Relaxed surfaces of Zn7As8Sn2Na2 (Pmmn)

Miller indices refer to the conventional cell with roughly a = 4.1 Å, b = 4.1 Å, c = 49.0 Å. A slab's termination, or an adsorbate's site, needn't be the most stable one. Unless it was free, the lattice is the bulk crystal's, which may come from another functional.

A (001) slab (16 As, 4 Na, 4 Sn and 14 Zn atoms), relaxed in r2SCAN+rVV10 with the first 28 atoms held:
38
Lattice="4.1307 0 0 0 4.1398 0 0 0 61.6046" pbc="T T F"
Na 3.098 1.035 12.329
Na 1.033 3.105 14.409
As 3.098 1.035 15.344
Zn 1.033 1.035 16.771
Zn 3.098 3.105 16.967
As 1.033 3.105 18.363
Zn 1.033 1.035 19.803
As 3.098 1.035 21.073
Sn 3.098 3.105 22.675
As 1.033 3.105 24.28
Zn 1.033 1.035 25.586
As 3.098 1.035 26.896
Sn 3.098 3.105 28.498
As 1.033 3.105 30.103
Zn 1.033 1.035 31.374
As 3.098 1.035 32.8
Zn 3.098 3.105 34.083
Zn 1.033 1.035 34.52
As 1.033 3.105 35.804
Zn 3.098 3.105 37.23
As 3.098 1.035 38.501
Sn 1.033 1.035 40.106
As 1.033 3.105 41.708
Zn 3.098 3.105 43.018
As 3.098 1.035 44.323
Sn 1.033 1.035 45.929
As 1.033 3.105 47.531
Zn 3.098 3.105 48.8
Na 1.033 3.105 7.474
As 3.098 1.035 8.328
Zn 1.033 1.035 9.876
Zn 3.098 3.105 9.877
As 1.033 3.105 11.402
As 3.098 1.035 50.241
Zn 1.033 1.035 51.636
Zn 3.098 3.105 51.831
As 1.033 3.105 53.279
Na 3.098 1.035 54.14
